Relaxed structures from a DFT study of the asymmetric 48.2° grain boundary (5 -7 1)/(-1 -1 1) (Σ15) in L12 Ni3Si

They can include metastable forms and reference structures, such as a clean host or a free molecule. Learned potentials proposed many of the starting structures, and made any amorphous part.

A form of the boundary (246 Ni and 82 Si atoms), relaxed in r2SCAN:
328
Lattice="8.4853 0 0.0014 4.2427 12.2475 -0.0007 1.673 5.8158 33.2534" pbc="T T T"
Ni 0 0 0
Ni 4.243 0 0
Ni 2.121 6.124 0
Si 6.364 6.124 0
Si 3.545 4.167 0.395
Ni 7.785 4.164 0.396
Ni 5.654 10.282 0.418
Ni 9.881 10.29 0.416
Ni 4.959 2.214 0.792
Si 9.198 2.199 0.78
Ni 7.081 8.337 0.818
Ni 11.3 8.335 0.792
Ni 2.122 0.228 1.209
Si 6.361 0.249 1.194
Ni 4.228 6.372 1.213
Ni 8.476 6.365 1.201
Ni 5.667 4.42 1.591
Ni 9.909 4.424 1.614
Si 7.77 10.529 1.609
Ni 12.008 10.544 1.589
Ni 2.831 2.445 1.971
Ni 7.064 2.468 2.008
Si 4.949 8.568 2.013
Ni 9.207 8.557 2.048
Ni 4.25 0.489 2.356
Ni 8.473 0.496 2.354
Ni 6.343 6.632 2.385
Si 10.612 6.611 2.366
Ni 3.57 4.64 2.822
Si 7.784 4.642 2.847
Ni 5.606 10.759 2.846
Ni 9.891 10.769 2.811
Si 4.991 2.694 3.212
Ni 9.184 2.697 3.164
Ni 7.068 8.828 3.23
Ni 11.381 8.856 3.195
Si 2.109 0.715 3.602
Ni 6.348 0.732 3.582
Ni 4.236 6.834 3.638
Ni 8.423 6.823 3.611
Ni 5.724 4.917 4.007
Ni 9.934 4.922 4.022
Si 12.007 11.042 4.024
Ni 7.756 11.059 3.973
Ni 2.825 2.919 4.335
Si 9.162 9.075 4.427
Ni 7.116 2.91 4.486
Ni 4.993 8.996 4.506
Ni 8.477 0.901 4.698
Ni 4.209 0.992 4.701
Ni 10.538 7.15 4.682
Si 6.369 7.056 4.793
Ni 9.906 11.231 5.187
Si 3.568 5.121 5.282
Ni 7.843 5.11 5.332
Ni 5.631 11.254 5.27
Si 9.29 3.23 5.453
Ni 4.93 3.248 5.576
Ni 7.141 9.414 5.618
Ni 11.353 9.356 5.61
Ni 2.028 1.2 6.015
Ni 6.182 1.138 6.065
Ni 4.092 7.243 6.053
Ni 8.405 7.348 6.052
Ni 5.673 5.439 6.494
Ni 9.956 5.465 6.498
Ni 7.877 11.617 6.481
Ni 11.99 11.564 6.542
Ni 2.716 3.443 6.703
Ni 8.283 1.752 6.846
Si 6.886 3.535 6.785
Ni 9.226 9.568 6.847
Si 4.869 9.653 6.788
Si 4.117 1.598 6.921
Si 10.524 7.63 6.876
Ni 6.203 7.776 7
Ni 5.727 11.677 7.776
Ni 3.643 5.405 8.108
Ni 7.848 5.596 8.071
Ni 9.994 11.503 8.256
Ni 5.971 1.765 8.417
Ni 3.801 7.956 8.423
Ni 1.592 1.846 8.497
Si 1.572 4.225 8.55
Si 7.808 10.483 8.461
Ni 8.088 8.109 8.578
Ni 3.774 2.953 8.742
Ni 5.801 4.204 8.688
Si 5.683 6.488 8.687
Ni 7.862 12.725 8.744
Si 12.185 12.791 8.652
Ni 8.015 3.186 8.8
Ni 10.053 6.609 8.752
Si 10.242 9.144 8.789
Ni 5.904 9.317 8.816
Ni 3.718 10.461 8.768
Ni 7.173 6.578 10.445
Ni 2.905 4.227 10.536
Ni 9.152 5.234 10.497
Ni 9.319 10.245 10.522
Ni 5.088 12.589 10.455
Ni 4.989 5.368 10.617
Si 2.966 6.599 10.6
Ni 5.069 7.79 10.589
Ni 11.457 8.983 10.646
Ni 7.164 11.334 10.59
Ni 9.357 12.663 10.605
Si 7.213 13.908 10.605
Ni 11.463 13.887 10.624
Ni 0.921 2.8 10.675
Ni 5.09 2.893 10.672
Si 7.107 4.112 10.681
Ni 9.304 7.761 10.703
Si 7.208 8.971 10.716
Si 11.419 11.464 10.747
Ni 5.032 10.207 10.809
Ni 2.31 2.95 12.624
Si 4.374 4.119 12.616
Ni 8.623 4.101 12.611
Ni 2.211 5.395 12.552
Ni 6.51 5.372 12.576
Ni 4.373 6.586 12.632
Si 8.613 6.564 12.612
Ni 6.511 7.797 12.602
Ni 8.623 9.078 12.629
Ni 10.744 10.263 12.624
Si 8.599 11.495 12.585
Ni 6.493 12.736 12.554
Ni 8.621 13.905 12.625
Si 12.863 13.917 12.603
Ni 6.499 2.904 12.651
Ni 10.743 7.825 12.661
Si 4.383 9.015 12.685
Ni 6.501 10.282 12.698
Ni 4.384 11.549 12.668
Ni 10.733 12.717 12.656
Ni 3.683 2.888 14.631
Ni 7.907 2.906 14.637
Si 1.542 4.123 14.607
Ni 5.784 4.154 14.616
Ni 3.646 5.338 14.592
Ni 7.905 5.35 14.601
Si 5.779 6.575 14.624
Ni 10.026 6.563 14.619
Ni 3.663 7.791 14.644
Ni 7.915 7.797 14.606
Ni 5.791 9.008 14.638
Si 10.029 9.025 14.641
Ni 3.671 10.254 14.629
Si 5.794 11.488 14.643
Ni 10.026 11.47 14.624
Ni 7.897 12.684 14.617
Ni 5.788 13.93 14.602
Si 10.03 13.93 14.642
Ni 7.915 10.245 14.658
Ni 12.145 12.713 14.661
Ni 2.956 4.128 16.604
Si 7.202 4.13 16.63
Ni 9.31 5.346 16.618
Ni 5.072 5.355 16.625
Si 2.96 6.571 16.623
Ni 7.197 6.573 16.605
Ni 5.075 7.801 16.626
Ni 9.321 7.801 16.622
Ni 2.961 9.03 16.627
Si 7.203 9.03 16.627
Ni 5.086 10.258 16.632
Ni 9.331 10.259 16.628
Ni 7.21 11.486 16.649
Si 11.447 11.488 16.63
Ni 5.096 12.713 16.636
Ni 9.334 12.704 16.629
Si 7.205 13.929 16.623
Ni 11.451 13.932 16.65
Ni 5.082 15.154 16.626
Ni 9.325 15.154 16.626
Si 4.377 4.129 18.612
Ni 2.261 5.347 18.593
Ni 6.509 5.376 18.637
Ni 4.38 6.589 18.63
Si 8.613 6.571 18.61
Ni 6.492 7.814 18.596
Ni 10.736 7.806 18.625
Si 4.378 9.034 18.613
Ni 8.615 9.051 18.616
Ni 6.492 10.262 18.648
Ni 10.744 10.269 18.61
Ni 4.381 11.497 18.635
Si 8.627 11.484 18.63
Ni 8.623 13.906 18.637
Si 12.865 13.936 18.647
Ni 6.499 15.153 18.617
Ni 10.724 15.171 18.623
Ni 8.619 4.13 18.652
Ni 6.502 12.709 18.653
Ni 10.761 12.721 18.662
Ni 5.786 4.154 20.629
Ni 3.674 5.342 20.597
Ni 10.023 6.511 20.586
Ni 3.663 7.796 20.629
Ni 7.906 7.778 20.555
Ni 5.783 8.982 20.625
Si 10.024 9.045 20.569
Ni 3.664 10.235 20.593
Si 5.793 11.496 20.642
Ni 10.034 11.474 20.622
Si 10.033 13.941 20.638
Ni 5.784 13.959 20.643
Ni 12.097 15.109 20.629
Ni 7.907 15.155 20.603
Si 1.544 4.143 20.651
Ni 7.914 5.323 20.699
Si 5.808 6.565 20.669
Ni 7.895 10.263 20.652
Ni 7.896 12.687 20.678
Ni 12.196 12.665 20.702
Ni 9.375 7.852 22.445
Si 2.988 6.595 22.506
Si 7.198 9.089 22.538
Ni 2.944 4.173 22.629
Si 7.194 4.152 22.649
Ni 5.05 5.397 22.649
Ni 2.95 9.076 22.608
Ni 5.102 10.299 22.551
Ni 9.418 12.691 22.636
Si 7.3 13.948 22.573
Ni 9.317 15.166 22.581
Ni 13.486 15.26 22.579
Ni 7.243 6.725 22.663
Ni 5.088 7.814 22.732
Ni 9.338 10.269 22.664
Si 11.441 11.461 22.654
Ni 11.502 13.832 22.717
Ni 9.319 5.471 22.799
Ni 7.233 11.482 22.809
Ni 5.255 12.826 22.756
Ni 8.503 8.743 24.438
Ni 6.545 5.334 24.51
Ni 10.688 7.598 24.485
Si 4.165 8.916 24.465
Ni 4.354 11.45 24.502
Ni 6.392 14.873 24.454
Ni 10.632 15.107 24.511
Si 2.222 5.269 24.602
Si 8.724 11.572 24.567
Ni 8.605 13.855 24.566
Ni 6.319 9.95 24.676
Si 12.834 13.834 24.704
Si 6.599 7.577 24.792
Ni 10.606 10.103 24.831
Ni 12.815 16.213 24.756
Ni 8.436 16.294 24.836
Ni 4.413 6.557 24.998
Ni 10.764 12.655 25.146
Ni 6.558 12.463 25.182
Ni 8.68 6.382 25.478
Ni 8.204 10.284 26.254
Si 10.29 16.462 26.333
Ni 5.181 8.491 26.407
Si 3.882 10.43 26.377
Ni 6.124 16.308 26.408
Si 9.538 8.406 26.466
Si 7.521 14.524 26.469
Ni 11.691 14.616 26.551
Ni 2.416 6.496 26.712
Ni 6.53 6.442 26.773
Ni 4.45 12.594 26.756
Ni 8.733 12.621 26.76
Ni 6.002 10.711 27.201
Ni 10.315 10.817 27.201
Ni 8.225 16.921 27.189
Ni 12.379 16.859 27.238
Ni 7.266 8.646 27.636
Ni 3.054 8.704 27.644
Ni 9.476 14.811 27.678
Si 5.117 14.829 27.8
Ni 6.563 12.949 27.921
Ni 8.776 6.806 27.984
Si 10.839 12.938 27.972
Ni 4.501 6.829 28.066
Si 8.038 11.004 28.461
Ni 3.869 10.909 28.572
Ni 10.198 17.067 28.553
Ni 5.93 17.158 28.556
Ni 9.414 9.064 28.747
Si 5.244 8.984 28.826
Ni 7.291 15.149 28.768
Ni 11.582 15.141 28.919
Si 2.399 7.017 29.23
Ni 4.473 13.137 29.231
Ni 8.683 13.143 29.247
Ni 6.651 7 29.281
Ni 5.984 11.237 29.643
Ni 10.171 11.225 29.616
Ni 8.059 17.328 29.672
Si 12.298 17.344 29.652
Ni 7.339 9.231 30.023
Si 9.415 15.366 30.042
Ni 3.026 9.204 30.059
Ni 5.222 15.362 30.09
Ni 4.516 7.291 30.443
Ni 8.801 7.3 30.407
Si 6.623 13.417 30.407
Ni 10.837 13.42 30.432
Si 3.794 11.448 30.888
Ni 8.064 11.428 30.868
Ni 5.933 17.563 30.9
Ni 10.157 17.571 30.898
Ni 5.2 9.503 31.206
Si 9.458 9.491 31.241
Ni 7.343 15.591 31.246
Ni 11.576 15.614 31.282
Si 6.637 7.531 31.644
Ni 4.497 13.636 31.639
Ni 2.399 7.515 31.665
Ni 8.74 13.639 31.663
Ni 10.179 11.688 32.041
Ni 12.285 17.831 32.045
Ni 5.93 11.694 32.052
Si 8.045 17.81 32.06
Ni 7.326 9.723 32.435
Ni 3.106 9.724 32.462
Ni 9.447 15.845 32.462
Si 5.208 15.86 32.473
Ni 4.526 7.77 32.838
Ni 8.753 7.778 32.836
Ni 6.622 13.896 32.858
Si 10.862 13.892 32.858

A form of the boundary (243 Ni and 81 Si atoms), relaxed in r2SCAN:
324
Lattice="8.4853 0 -0.0042 4.2427 12.2475 -0.004 1.5699 2.885 32.8023" pbc="T T T"
Si 0 0 0
Ni 4.243 0 0
Ni 2.121 6.124 0
Ni 6.364 6.124 0
Ni 3.522 4.167 0.417
Ni 7.776 4.161 0.387
Ni 5.661 10.287 0.417
Si 9.901 10.294 0.405
Ni 4.942 2.212 0.753
Ni 9.194 2.203 0.787
Si 7.071 8.325 0.792
Ni 11.31 8.328 0.792
Ni 2.114 0.245 1.208
Ni 6.348 0.269 1.222
Si 4.244 6.366 1.197
Ni 8.492 6.368 1.201
Ni 5.652 4.418 1.592
Si 9.901 4.412 1.614
Ni 12.013 10.544 1.588
Ni 7.788 10.563 1.636
Ni 2.836 2.426 2.01
Si 7.075 2.455 2.008
Ni 4.93 8.57 2.013
Ni 9.183 8.576 1.979
Si 4.237 0.495 2.428
Ni 8.464 0.507 2.398
Ni 6.375 6.621 2.396
Ni 10.621 6.613 2.4
Ni 3.544 4.63 2.822
Ni 7.767 4.651 2.784
Si 5.663 10.789 2.807
Ni 9.914 10.786 2.818
Ni 4.985 2.662 3.136
Ni 9.203 2.697 3.161
Ni 7.054 8.843 3.171
Si 11.303 8.794 3.162
Ni 4.258 6.825 3.614
Si 8.506 6.84 3.635
Ni 2.072 0.716 3.653
Ni 6.36 0.711 3.693
Si 5.677 4.9 4.006
Ni 9.884 4.905 3.984
Ni 12.086 11.02 3.964
Ni 7.792 11.055 4.066
Ni 7.098 2.925 4.398
Si 2.832 2.965 4.411
Ni 4.945 9.045 4.415
Ni 9.161 9.054 4.356
Si 8.456 1.005 4.825
Ni 4.205 1.068 4.829
Ni 6.402 7.117 4.787
Ni 10.599 7.089 4.811
Ni 7.785 5.132 5.186
Ni 3.458 5.161 5.232
Si 9.868 11.268 5.209
Ni 5.711 11.17 5.309
Ni 4.998 3.248 5.469
Ni 9.214 3.156 5.519
Si 7.09 9.216 5.52
Ni 11.246 9.29 5.485
Si 4.279 7.371 5.953
Ni 8.554 7.369 6.032
Ni 2.042 1.188 6.07
Ni 6.307 1.315 6.125
Ni 11.992 11.509 6.311
Ni 5.609 5.475 6.372
Ni 7.864 11.706 6.503
Ni 2.95 3.305 6.812
Ni 9.808 5.291 6.769
Ni 9.125 9.542 6.787
Ni 4.745 9.451 6.873
Ni 7.313 3.581 7.127
Ni 8.376 1.343 7.319
Ni 10.779 7.511 7.29
Ni 6.325 7.657 7.276
Si 4.292 1.492 7.372
Si 7.64 5.87 7.411
Si 3.553 5.44 7.515
Ni 9.958 11.722 7.598
Si 5.503 11.753 7.553
Si 9.454 3.239 7.728
Si 11.187 9.776 7.695
Ni 6.921 9.951 7.655
Ni 5.085 3.649 7.756
Ni 2.157 1.432 8.634
Ni 6.287 1.55 8.845
Ni 4.324 7.488 8.921
Ni 8.561 7.579 9.011
Ni 2.258 4.052 9.309
Ni 8.576 5.064 9.29
Ni 4.354 9.998 9.324
Ni 8.703 10.054 9.265
Ni 6.467 6.3 9.389
Si 10.594 6.397 9.423
Si 6.381 8.714 9.416
Ni 8.52 12.477 9.402
Ni 12.693 12.452 9.426
Ni 8.384 2.621 9.524
Si 6.469 3.917 9.49
Ni 4.399 5.104 9.546
Ni 6.448 11.268 9.541
Ni 4.121 2.597 9.557
Ni 10.724 8.71 9.552
Si 10.686 11.307 9.638
Ni 7.811 8.807 11.229
Ni 1.532 2.678 11.35
Ni 5.791 2.67 11.306
Si 7.85 6.344 11.296
Ni 3.559 6.443 11.321
Ni 5.649 7.593 11.307
Si 3.598 3.879 11.436
Ni 9.986 5.13 11.374
Ni 9.843 7.559 11.432
Si 3.614 8.814 11.413
Ni 5.709 10.014 11.437
Ni 9.921 10.023 11.445
Ni 12.103 11.206 11.427
Si 7.863 11.253 11.405
Ni 5.702 12.486 11.431
Ni 10.019 12.532 11.402
Ni 3.614 1.381 11.486
Si 7.897 1.427 11.46
Ni 7.879 3.942 11.456
Ni 5.748 5.168 11.491
Ni 7.16 7.539 13.288
Si 5.006 1.447 13.415
Ni 0.779 1.47 13.412
Ni 7.123 2.647 13.389
Ni 2.887 2.665 13.413
Ni 5.021 3.854 13.383
Si 9.277 3.886 13.386
Ni 2.929 5.124 13.364
Si 5.018 6.348 13.408
Ni 9.267 6.299 13.412
Ni 2.892 7.564 13.388
Ni 5.034 8.764 13.411
Si 9.258 8.785 13.416
Ni 7.18 9.982 13.382
Ni 11.38 10.001 13.41
Si 5.036 11.24 13.412
Ni 9.264 11.268 13.414
Ni 7.112 12.443 13.435
Ni 11.402 12.449 13.418
Ni 7.148 5.101 13.456
Si 2.192 1.441 15.413
Ni 6.435 1.435 15.399
Ni 4.312 2.671 15.406
Ni 8.546 2.686 15.395
Ni 2.19 3.908 15.394
Si 6.438 3.897 15.399
Ni 4.319 5.122 15.383
Ni 8.557 5.137 15.432
Si 10.672 6.339 15.388
Ni 6.431 6.378 15.39
Ni 4.305 7.574 15.416
Ni 8.54 7.579 15.37
Si 6.435 8.787 15.385
Ni 10.671 8.788 15.404
Ni 4.303 10.018 15.392
Ni 8.556 10.02 15.417
Ni 6.433 11.219 15.401
Si 10.677 11.233 15.412
Ni 8.549 12.468 15.411
Ni 12.808 12.47 15.414
Ni 1.474 2.657 17.389
Ni 5.732 2.66 17.392
Si 3.605 3.894 17.392
Ni 7.849 3.908 17.402
Ni 5.726 5.107 17.386
Ni 9.979 5.109 17.411
Ni 3.611 6.34 17.4
Si 7.847 6.34 17.419
Ni 5.742 7.549 17.434
Ni 9.977 7.554 17.387
Ni 7.851 8.75 17.413
Si 3.61 8.788 17.415
Ni 5.725 9.991 17.372
Ni 9.963 10.006 17.421
Si 7.844 11.23 17.405
Ni 12.091 11.219 17.409
Ni 5.736 12.441 17.409
Ni 9.97 12.456 17.398
Ni 7.846 13.693 17.405
Si 12.09 13.687 17.391
Ni 7.134 10.026 19.348
Ni 2.88 2.679 19.386
Ni 7.169 2.685 19.368
Ni 5.018 3.859 19.389
Si 9.245 3.887 19.392
Ni 2.902 5.126 19.393
Ni 7.102 5.145 19.421
Si 5.024 6.342 19.388
Ni 9.248 6.363 19.393
Ni 11.389 7.564 19.415
Ni 5.015 8.828 19.391
Si 9.263 8.779 19.396
Ni 11.352 10.003 19.44
Si 5.004 11.241 19.417
Ni 9.261 11.273 19.421
Ni 7.159 12.48 19.415
Ni 11.394 12.462 19.391
Si 9.276 13.68 19.389
Ni 13.503 13.658 19.391
Ni 7.121 7.588 19.515
Ni 8.534 9.96 21.313
Ni 6.403 11.185 21.347
Si 6.384 13.701 21.344
Ni 10.668 13.746 21.317
Ni 4.262 2.596 21.401
Ni 8.58 2.641 21.372
Ni 2.178 3.921 21.377
Si 6.419 3.874 21.398
Ni 4.361 5.105 21.359
Ni 8.572 5.113 21.366
Si 10.668 6.313 21.391
Ni 4.439 7.569 21.372
Ni 4.296 9.997 21.429
Si 10.684 11.248 21.367
Ni 8.633 7.534 21.496
Ni 10.723 8.684 21.482
Si 6.432 8.784 21.507
Ni 12.75 12.449 21.454
Ni 8.49 12.458 21.497
Ni 6.471 6.321 21.575
Si 3.596 3.82 23.165
Ni 10.16 12.53 23.246
Ni 7.833 3.86 23.263
Ni 3.557 6.417 23.251
Ni 9.883 10.024 23.258
Si 7.813 11.211 23.313
Ni 5.897 12.506 23.279
Ni 1.589 2.676 23.377
Ni 5.762 2.651 23.401
Si 7.901 6.414 23.388
Si 3.687 8.73 23.38
Ni 7.814 8.827 23.415
Ni 5.578 5.074 23.538
Ni 9.927 5.129 23.48
Ni 5.706 10.064 23.513
Ni 12.024 11.076 23.495
Ni 5.72 7.549 23.793
Ni 9.958 7.639 23.882
Ni 7.995 13.577 23.959
Ni 12.124 13.695 24.17
Ni 9.196 11.478 25.047
Ni 7.361 5.176 25.149
Si 3.095 5.351 25.109
Si 4.828 11.888 25.076
Ni 4.323 3.405 25.206
Si 8.779 3.374 25.251
Si 10.728 9.687 25.288
Si 6.642 9.257 25.392
Si 9.99 13.635 25.432
Ni 7.957 7.471 25.528
Ni 3.503 7.617 25.514
Ni 5.905 13.785 25.484
Ni 6.969 11.546 25.676
Ni 9.537 5.677 25.931
Ni 5.157 5.585 26.016
Ni 4.474 9.836 26.034
Ni 11.332 11.823 25.992
Ni 6.418 3.421 26.301
Ni 8.673 9.652 26.431
Ni 2.29 3.618 26.492
Ni 7.974 13.812 26.678
Ni 12.239 13.94 26.733
Ni 5.728 7.758 26.772
Si 10.003 7.756 26.851
Ni 3.035 5.838 27.319
Si 7.192 5.911 27.284
Ni 9.284 11.879 27.334
Ni 5.068 11.972 27.284
Ni 8.571 3.957 27.495
Si 4.413 3.859 27.594
Ni 6.497 9.995 27.618
Ni 10.824 9.967 27.571
Ni 3.683 8.039 27.993
Ni 7.88 8.01 28.017
Si 5.826 14.122 27.978
Ni 10.076 14.059 27.975
Ni 5.12 6.073 28.448
Ni 9.337 6.082 28.388
Ni 7.184 12.203 28.406
Si 11.45 12.163 28.393
Ni 6.49 4.072 28.738
Ni 2.196 4.107 28.84
Ni 4.398 10.223 28.819
Si 8.605 10.227 28.798
Ni 7.922 14.417 29.111
Si 5.776 8.288 29.169
Ni 10.024 8.302 29.19
Ni 12.209 14.412 29.15
Si 2.979 6.334 29.641
Ni 7.227 6.284 29.633
Ni 5.079 12.43 29.642
Ni 9.297 12.465 29.668
Ni 4.368 4.341 29.985
Si 8.618 4.338 29.997
Ni 6.515 10.476 30.019
Ni 10.738 10.497 29.981
Ni 3.661 8.515 30.404
Ni 7.907 8.506 30.408
Ni 5.817 14.62 30.405
Si 10.045 14.632 30.375
Ni 5.099 6.551 30.824
Ni 9.352 6.557 30.79
Si 7.206 12.672 30.796
Ni 11.446 12.702 30.793
Ni 2.269 4.584 31.216
Ni 6.494 4.564 31.167
Si 4.381 10.716 31.19
Ni 8.63 10.709 31.212
Ni 5.789 8.759 31.603
Si 10.038 8.762 31.606
Ni 7.934 14.859 31.581
Ni 12.168 14.883 31.595
Ni 2.971 6.8 32.012
Si 7.211 6.802 32.012
Ni 5.087 12.925 32.016
Ni 9.34 12.916 32.05
Si 4.38 4.833 32.398
Ni 8.621 4.841 32.387
Ni 6.506 10.966 32.416
Ni 10.759 10.96 32.387
